Relaxed surfaces of Ba2Sr2In2N (I41/amd)

Miller indices refer to the conventional cell with roughly a = 5.4 Å, c = 32.2 Å. A slab's termination, or an adsorbate's site, needn't be the most stable one. Unless it was free, the lattice is the bulk crystal's, which may come from another functional.

A (001) slab with N added as an adsorbate (4 Ba, 4 In, 3 N and 4 Sr atoms, net moment 2.2 μB), relaxed in RPBE with the first 9 atoms held:
15
Lattice="5.4418 0 0 0 5.4418 0 0 0 29.6902" pbc="T T F"
Ba 2.721 4.081 6.791
In 0 1.36 7.1
Sr 2.721 1.36 9.543
Sr 0 4.081 9.524
N 2.721 4.081 9.452
Ba 2.721 4.081 12.162
In 0 1.36 12.453
In 0 4.081 14.737
Ba 2.721 1.36 15.028
N 2.725 1.36 17.52
Sr 2.693 4.081 17.651
Sr -0.001 1.36 17.884
In 5.3 4.081 20.225
N 0.089 1.36 20.36
Ba 2.72 1.36 20.754

A (001) slab (4 Ba, 4 In, 2 N and 4 Sr atoms, net moment 3.8 μB), relaxed in RPBE with the first 9 atoms held:
14
Lattice="5.4418 0 0 0 5.4418 0 0 0 29.6902" pbc="T T F"
Ba 2.721 4.081 6.791
In 0 1.36 7.1
Sr 2.721 1.36 9.543
Sr 0 4.081 9.524
N 2.721 4.081 9.452
Ba 2.721 4.081 12.162
In 0 1.36 12.453
In 0 4.081 14.737
Ba 2.721 1.36 15.028
Sr 2.717 4.081 17.644
N 2.718 1.36 17.746
Sr 5.439 1.36 17.664
In 5.437 4.081 20.095
Ba 2.717 1.36 20.402

A (001) slab (4 Ba, 4 In, 2 N and 4 Sr atoms, net moment 3.5 μB), relaxed in r2SCAN+rVV10:
14
Lattice="5.3143 0 0 0 5.3143 0 0 0 29.1432" pbc="T T F"
Ba 2.657 1.329 7.944
In 0 3.986 8.314
N 2.657 1.329 10.579
Sr 0 1.329 10.674
Sr 2.657 3.986 10.687
Ba 2.657 1.329 13.233
In 0 3.986 13.468
In 2.657 3.986 15.675
Ba 0 1.329 15.911
Sr 2.657 1.329 18.469
Sr 0 3.986 18.456
N 0 1.329 18.564
In 2.657 3.986 20.829
Ba 0 1.329 21.199

A (103) slab (12 Ba, 12 In, 6 N and 12 Sr atoms, net moment 2.6 μB), relaxed in r2SCAN+rVV10 with the first 20 atoms held:
42
Lattice="5.3143 0 0 -2.6572 17.5301 0 0 0 31.2162" pbc="T T F"
Sr 1.329 2.235 12.633
In 3.986 7.963 12.574
Ba 1.329 13.958 12.651
Ba -1.329 16.269 13.832
In 3.986 4.734 13.909
Sr 1.329 10.462 13.85
N 1.329 1.06 15.016
Sr 3.986 1.093 15.033
Ba 1.329 6.9 15.015
In -1.329 12.895 15.092
In 1.329 14.916 16.124
Ba 1.329 3.38 16.201
Sr -1.329 9.188 16.183
N 1.329 9.221 16.2
In 3.986 5.547 17.307
Ba 1.329 11.541 17.385
Sr -1.329 17.349 17.366
In 3.986 2.317 18.642
Sr 1.329 8.045 18.583
Ba -1.329 13.853 18.565
Sr 1.329 5.174 8.204
Ba 1.329 1.309 8.828
In 3.986 7.098 9.73
Ba 1.329 9.592 10.04
N 1.329 3.559 10.071
Sr 3.986 3.563 10.394
In -1.329 15.757 10.587
In 1.329 17.494 11.128
Sr -1.329 11.828 11.511
N 1.329 11.537 11.619
Ba 1.329 5.766 11.682
Ba 1.329 4.515 19.534
N -1.329 16.274 19.597
Sr 1.329 15.982 19.705
In -1.329 10.316 20.088
In 1.329 12.053 20.629
Sr 3.986 6.717 20.822
N 1.329 6.721 21.145
Ba 1.329 0.689 21.176
In 3.986 3.183 21.486
Ba 1.329 8.971 22.388
Sr 1.329 5.107 23.012

A (112) slab (12 Ba, 12 In, 6 N and 12 Sr atoms, net moment 4.1 μB), relaxed in r2SCAN+rVV10 with the first 18 atoms held:
42
Lattice="7.5156 0 0 0 16.0587 0 0 0 26.743" pbc="T T F"
Sr 6.576 3.099 11.536
Sr 4.697 11.129 11.536
Sr 2.818 3.171 11.553
Sr 0.939 11.201 11.553
In 0.939 0.004 12.724
In 2.818 8.033 12.724
Ba 4.697 0.163 12.762
Ba 6.576 8.192 12.762
N 4.697 2.696 13.372
N 6.576 10.725 13.372
Ba 4.697 5.229 13.981
In 0.939 5.387 14.019
Ba 6.576 13.258 13.981
In 2.818 13.417 14.019
Sr 2.818 2.22 15.19
Sr 6.576 2.292 15.207
Sr 0.939 10.249 15.19
Sr 4.697 10.321 15.207
Sr 5.769 4.127 8.311
Sr 5.504 12.156 8.311
Ba 1.071 1.483 8.619
Ba 2.687 9.512 8.619
In 4.915 0.792 9.208
In 6.358 8.822 9.208
N 0.327 3.652 9.481
N 3.43 11.682 9.481
Ba 1.052 6.046 9.948
Ba 2.706 14.076 9.948
In 4.586 6.613 10.378
In 6.688 14.642 10.378
In 6.688 6.808 16.365
In 4.586 14.837 16.365
Ba 2.706 7.374 16.795
Ba 1.052 15.404 16.795
N 0.327 1.739 17.262
N 3.43 9.768 17.262
In 4.915 4.599 17.535
In 6.358 12.628 17.535
Ba 1.071 3.909 18.124
Ba 2.687 11.938 18.124
Sr 5.769 1.265 18.432
Sr 5.504 9.294 18.432

A (101) slab (8 Ba, 8 In, 4 N and 8 Sr atoms, net moment 1.8 μB), relaxed in r2SCAN+rVV10 with the first 12 atoms held:
28
Lattice="5.3143 0 0 -2.6572 15.8373 0 0 0 25.8425" pbc="T T F"
Sr 1.329 3.366 10.95
In 3.986 6.131 11.421
Ba 1.329 8.529 11.829
Sr -1.329 11.061 12.26
N 1.329 11.098 12.266
Ba 1.329 13.666 12.704
Ba 1.329 0.388 13.139
N 1.329 2.956 13.576
Sr 3.986 2.993 13.582
Ba 1.329 5.525 14.013
In -1.329 7.923 14.421
Sr 1.329 10.689 14.892
Ba 1.329 1.305 7.725
Ba 1.329 6.359 8.345
N 1.329 3.73 8.486
Sr 3.986 3.795 8.623
In -1.329 8.626 9.515
Sr 1.329 11.535 9.694
In 3.986 0.507 10.204
In -1.329 14.318 10.175
In -1.329 13.547 15.639
In 1.329 15.573 15.667
Sr 1.329 2.519 16.149
In 3.986 5.428 16.327
Sr -1.329 10.26 17.22
N 1.329 10.324 17.357
Ba 1.329 7.695 17.498
Ba 1.329 12.749 18.117

A (105) slab (12 Ba, 12 In, 6 N and 12 Sr atoms, net moment 1.9 μB), relaxed in r2SCAN+rVV10 with the first 16 atoms held:
42
Lattice="5.3143 0 0 -2.6572 20.5006 0 0 0 28.2835" pbc="T T F"
Ba -1.329 15.38 11.947
Ba -1.329 11.681 12.289
Sr 3.986 7.947 12.6
Ba 3.986 4.269 12.959
In 3.986 0.694 13.406
Sr 1.329 17.336 13.612
N -1.329 17.364 13.636
In 1.329 13.534 13.865
In 1.329 10.083 14.418
N 3.986 6.253 14.648
Sr 1.329 6.281 14.672
In 1.329 2.423 14.877
Ba -1.329 19.348 15.324
Sr -1.329 15.67 15.683
Ba -1.329 11.936 15.995
Ba 3.986 8.237 16.336
Ba -1.329 18.424 8.075
Ba 3.986 8.104 8.582
Sr -1.329 12.042 8.725
N -1.329 20.386 9.611
Sr 3.986 0.004 9.681
In 3.986 4.767 9.699
In 1.329 16.861 10.048
N 3.986 10.06 10.185
Ba 1.329 2.37 10.54
In 1.329 13.678 10.46
In 1.329 6.285 10.578
Sr 1.329 9.96 10.585
Sr -1.329 19.222 11.818
Sr 3.986 4.395 16.466
Ba 3.986 0.746 17.743
Sr 1.329 13.657 17.699
In 1.329 17.332 17.705
In 1.329 9.94 17.823
N -1.329 13.557 18.099
In 1.329 6.756 18.235
Sr 1.329 3.113 18.603
In -1.329 18.85 18.584
N 3.986 3.231 18.673
Sr -1.329 11.575 19.558
Ba -1.329 15.513 19.701
Ba 3.986 5.193 20.208

A (1 1 10) slab (20 Ba, 20 In, 10 N and 20 Sr atoms, net moment 11.5 μB), relaxed in r2SCAN+rVV10 with the first 24 atoms held:
70
Lattice="7.5156 0 0 0 24.4292 0 0 0 27.5357" pbc="T T F"
Ba 0.939 3.437 12.306
Ba 2.818 15.652 12.306
In 4.697 3.541 12.431
In 6.576 15.756 12.431
N 6.576 11.096 12.703
N 4.697 23.311 12.703
In 6.576 6.437 12.976
In 4.697 18.652 12.976
Ba 2.818 6.541 13.101
Ba 0.939 18.756 13.101
Sr 0.939 9.628 13.876
Sr 4.697 9.675 13.933
Sr 2.818 21.842 13.876
Sr 6.576 21.89 13.933
Ba 4.697 0.547 14.707
Ba 6.576 12.762 14.707
In 0.939 0.651 14.832
In 2.818 12.866 14.832
N 2.818 8.206 15.105
N 0.939 20.421 15.105
In 2.818 3.547 15.377
In 0.939 15.761 15.377
Ba 6.576 3.651 15.503
Ba 4.697 15.865 15.503
Ba 3.028 12.054 8.314
Ba 0.73 24.269 8.314
In 4.453 0.342 8.364
In 6.82 12.557 8.364
Sr 2.243 3.221 8.918
Sr 1.515 15.436 8.918
Sr 6.047 3.028 9.527
Sr 5.227 15.242 9.527
Ba 4.325 6.35 9.83
Ba 6.948 18.565 9.83
N 0.671 1.727 10.138
N 3.087 13.942 10.138
In 0.525 6.423 10.338
In 3.233 18.638 10.338
Ba 6.593 9.609 10.5
Ba 4.681 21.823 10.5
N 3.738 4.04 10.565
N 0.02 16.254 10.565
In 2.721 9.42 10.837
In 1.037 21.634 10.837
Sr 2.915 0.458 11.507
Sr 0.843 12.672 11.507
Sr 6.717 0.198 11.647
Sr 4.556 12.412 11.647
Sr 4.669 6.712 16.202
Sr 0.888 6.837 16.216
Sr 6.604 18.926 16.202
Sr 2.87 19.052 16.216
In 6.514 9.837 16.983
In 4.76 22.051 16.983
Ba 2.895 9.725 17.276
Ba 0.863 21.939 17.276
In 6.784 0.692 17.555
In 4.49 12.907 17.555
N 6.659 5.293 17.698
N 4.614 17.507 17.698
Ba 3.097 0.455 18.024
Ba 0.66 12.669 18.024
Sr 1.061 3.89 18.397
Sr 2.697 16.104 18.397
Sr 4.927 3.901 18.711
Sr 6.346 16.116 18.711
In 2.882 6.622 19.267
In 0.876 18.836 19.267
Ba 6.639 7.225 19.507
Ba 4.634 19.44 19.507

A (103) slab (12 Ba, 12 In, 6 N and 12 Sr atoms, net moment 3 μB), relaxed in r2SCAN+rVV10 with the first 14 atoms held:
42
Lattice="5.3143 0 0 -2.6572 17.5301 0 0 0 28.819" pbc="T T F"
Ba -1.329 13.853 12.633
In 3.986 2.317 12.71
Sr 1.329 8.045 12.651
Ba 1.329 4.484 13.816
N -1.329 16.173 13.818
Sr 1.329 16.206 13.835
In -1.329 10.478 13.893
In 1.329 12.499 14.926
Ba 1.329 0.964 15.003
N 1.329 6.804 15.001
Sr 3.986 6.771 14.984
In 3.986 3.13 16.109
Ba 1.329 9.125 16.186
Sr -1.329 14.932 16.168
Ba -1.329 16.501 7.654
Sr 1.329 11.465 8
Ba 1.329 7.48 8.326
In 3.986 5.298 8.809
N 1.329 0.88 9.203
Sr 3.986 1.113 9.275
In -1.329 13.228 9.258
N 1.329 9.645 9.705
In 1.329 15.01 9.842
Ba 1.329 3.374 10.065
Sr -1.329 9.462 10.096
Sr -1.329 17.246 11.399
Ba 1.329 11.665 11.477
In 3.986 5.798 11.581
In 1.329 17.179 17.238
Ba -1.329 11.312 17.342
Sr 1.329 5.731 17.42
Sr 1.329 13.515 18.723
Ba 1.329 2.073 18.754
In 3.986 7.967 18.977
N -1.329 13.332 19.114
Sr 3.986 4.334 19.544
N 1.329 4.567 19.616
In 1.329 9.75 19.561
In 3.986 0.149 20.01
Ba -1.329 15.497 20.493
Sr -1.329 11.512 20.819
Ba 1.329 6.476 21.165

A (215) slab (20 Ba, 20 In, 10 N and 20 Sr atoms, net moment 7.5 μB), relaxed in r2SCAN+rVV10 with the first 27 atoms held:
70
Lattice="11.8832 0 0 -5.9416 16.7052 0 0 0 27.2644" pbc="T T F"
In 7.13 2.963 11.648
Sr 4.753 5.938 11.787
N -1.188 5.973 11.774
In 2.377 8.983 11.9
Ba 0 11.679 12.145
Sr -2.377 14.502 12.342
Ba 1.188 0.689 12.513
Ba -1.188 3.537 12.701
Sr 8.318 6.43 12.871
Ba 5.942 9.253 13.069
In 3.565 11.949 13.314
N -4.753 14.959 13.44
Sr 1.188 14.994 13.427
In 4.753 1.264 13.566
In 2.377 3.808 13.869
Sr 0 6.783 14.008
N 5.942 6.818 13.995
In -2.377 9.828 14.121
Ba 7.13 12.524 14.367
Sr 4.753 15.347 14.564
Ba 8.318 1.534 14.734
Ba 5.942 4.383 14.922
Sr 3.565 7.275 15.093
Ba 1.188 10.098 15.29
In -1.188 12.794 15.535
Sr -3.565 15.839 15.648
N 2.377 15.804 15.661
Ba 4.61 15.607 7.905
Sr 7.101 12.89 8.213
Ba 3.45 7.382 8.326
Sr 5.874 4.764 8.692
Sr -1.009 13.075 9.086
N 4.941 13.436 9.092
In -3.727 16.055 9.201
In 1.361 10.145 9.323
In -0.258 1.866 9.595
N 3.681 5.248 9.6
In 6.98 7.923 9.73
Sr 9.534 4.804 9.813
Ba 4.771 10.852 9.803
Ba -0.014 16.575 10.112
Ba 3.218 2.756 10.213
Sr 2.507 13.597 10.244
Ba -1.43 8.462 10.609
Sr 1.244 5.731 10.776
N 0.028 14.129 11.042
In -3.602 11.224 11.076
In 9.371 0.44 11.171
Sr 5.89 14.216 11.3
In 0.074 2.254 15.699
Sr 7.071 7.723 16.222
In 9.644 4.624 16.302
In 4.718 10.758 16.25
N 1.333 7.696 16.466
Sr 0.002 16.285 16.729
Ba 2.364 13.392 16.801
Sr -1.299 8.283 17.199
Ba 1.209 5.296 17.331
In 5.806 13.58 17.488
Sr 9.806 0.285 17.61
Ba 3.435 2.132 17.625
N -2.239 16.433 17.655
In 7.357 3.129 17.821
In 4.857 5.547 18.123
In -0.546 11.671 18.122
N 8.396 8.24 18.246
Sr 2.641 8.723 18.291
Ba 7.8 10.58 18.487
Ba -2.716 14.611 19.051
Ba 8.153 6.281 19.544

A (116) slab (16 Ba, 16 In, 8 N and 16 Sr atoms, net moment 1.9 μB), relaxed in r2SCAN+rVV10 with the first 26 atoms held:
56
Lattice="7.5156 0 0 0 19.2575 0 0 0 27.9864" pbc="T T F"
Sr 4.697 0.114 12.448
In 4.697 6.429 12.373
Sr 2.818 9.743 12.448
In 2.818 16.057 12.373
Sr 0.939 0.174 12.492
Ba 2.818 3.357 12.472
Ba 0.939 6.561 12.468
Sr 6.576 9.803 12.492
Ba 4.697 12.985 12.472
Ba 6.576 16.189 12.468
In 6.576 3.489 12.567
In 0.939 13.117 12.567
N 0.939 8.673 13.993
N 6.576 18.302 13.993
In 0.939 4.229 15.419
In 6.576 13.858 15.419
Ba 6.576 1.157 15.518
Ba 4.697 4.361 15.515
Sr 6.576 7.543 15.495
Sr 2.818 7.603 15.538
Ba 0.939 10.785 15.518
Ba 2.818 13.99 15.515
Sr 0.939 17.172 15.495
Sr 4.697 17.232 15.538
In 2.818 1.289 15.614
In 4.697 10.918 15.614
Ba 0.64 15.522 9.13
Ba 4.533 8.834 9.172
Ba 3.172 18.475 9.219
Sr 1.465 2.392 9.281
Ba 7.106 5.705 9.252
Sr 6.417 11.986 9.479
In 0.862 9.063 9.581
In 6.817 18.625 9.563
Sr 2.681 12.111 9.734
Sr 5.257 2.458 9.836
In 3.379 5.635 9.812
In 4.435 15.244 9.751
N 0.025 3.687 10.638
N 4.617 10.913 10.741
N 3.12 1.306 10.782
N 4.396 6.411 17.204
N 2.898 16.061 17.245
N 7.491 4.03 17.349
In 4.137 2.082 18.174
Sr 2.258 5.26 18.15
In 3.08 11.73 18.236
Sr 4.834 14.863 18.253
In 0.698 8.349 18.423
In 6.653 17.912 18.406
Sr 1.099 14.989 18.507
Ba 0.409 2.012 18.734
Sr 6.051 5.325 18.705
Ba 4.344 8.5 18.768
Ba 2.983 18.141 18.814
Ba 6.875 11.453 18.857

A (112) slab (12 Ba, 12 In, 6 N and 12 Sr atoms, net moment 3.1 μB), relaxed in r2SCAN+rVV10 with the first 14 atoms held:
42
Lattice="7.5156 0 0 0 16.0587 0 0 0 25.5901" pbc="T T F"
In 0.939 0.004 11.553
Ba 4.697 0.163 11.592
In 2.818 8.033 11.553
Ba 6.576 8.192 11.592
N 4.697 2.696 12.201
N 6.576 10.725 12.201
Ba 4.697 5.229 12.811
In 0.939 5.387 12.849
Ba 6.576 13.258 12.811
In 2.818 13.417 12.849
Sr 2.818 2.22 14.019
Sr 6.576 2.292 14.037
Sr 0.939 10.249 14.019
Sr 4.697 10.321 14.037
Ba 1.18 1.591 7.406
Ba 2.577 9.62 7.406
In 5.068 0.788 8.138
In 6.205 8.818 8.138
Ba 0.79 5.851 8.486
Ba 2.968 13.88 8.486
N 1.022 3.478 8.81
N 2.736 11.507 8.81
In 4.364 6.776 9.272
In 6.91 14.805 9.272
Sr 2.995 3.319 10.252
Sr 0.763 11.349 10.252
Sr 6.765 3.007 10.417
Sr 4.509 11.036 10.417
Ba 2.897 7.195 15.12
Ba 0.861 15.224 15.12
In 6.665 7.194 15.174
In 4.608 15.224 15.174
N 0.858 1.761 16.072
N 2.9 9.79 16.072
In 4.602 4.233 16.423
In 6.671 12.262 16.423
Ba 0.741 4.421 16.735
Ba 3.017 12.45 16.735
Sr 6.482 1.085 17.442
Sr 4.792 9.114 17.442
Sr 2.737 1.38 17.537
Sr 1.02 9.409 17.537

A (114) slab (16 Ba, 16 In, 8 N and 16 Sr atoms, net moment 3.3 μB), relaxed in r2SCAN+rVV10 with the first 24 atoms held:
56
Lattice="7.5156 0 0 3.7578 17.3276 0 0 0 29.9109" pbc="T T F"
N 6.576 6.069 12.416
Sr 6.576 14.699 12.4
Sr 10.334 14.766 12.432
In 8.455 11.423 12.908
Ba 4.697 11.57 12.979
Ba 6.576 8.416 13.546
In 2.818 8.563 13.617
Sr 8.455 5.22 14.093
Sr 4.697 5.287 14.125
N 4.697 13.917 14.109
In 6.576 1.944 14.601
Ba 2.818 2.091 14.672
Ba 4.697 16.265 15.239
In 8.455 16.412 15.31
N 2.818 4.439 15.802
Sr 6.576 13.136 15.818
Sr 10.334 13.069 15.786
In 4.697 9.793 16.294
Ba 8.455 9.94 16.365
Ba 2.818 6.786 16.932
In 6.576 6.933 17.003
Sr 4.697 3.59 17.479
Sr 0.939 3.657 17.511
N 8.455 12.288 17.495
Ba 2.614 5.68 7.804
In 4.096 2.536 9.058
Sr 10.036 16.813 9.199
N 2.877 7.49 9.265
Ba 3.134 9.939 9.272
Ba 8.371 13.413 9.299
Sr 6.319 16.706 9.394
In 4.632 13.467 9.693
In 6.852 10.428 10.462
N 8.298 15.702 10.511
Sr 4.764 6.932 10.751
Sr 8.642 7.24 10.977
Ba 6.757 3.766 11.102
In 2.771 3.805 11.229
Ba 4.528 0.634 12.072
In 0.739 0.672 12.056
Ba 6.745 0.394 17.839
In 3.019 0.357 17.855
In 4.744 14.552 18.682
Ba 8.274 14.591 18.809
Sr 6.389 11.116 18.933
Sr 2.752 11.424 19.16
N 6.733 2.654 19.4
In 8.18 7.928 19.449
In 2.883 4.889 20.218
Sr 1.196 1.65 20.517
Ba 6.66 4.944 20.612
Ba 4.382 8.417 20.639
N 4.639 10.866 20.646
Sr 4.995 1.543 20.712
In 10.935 15.82 20.853
Ba 4.901 12.676 22.107
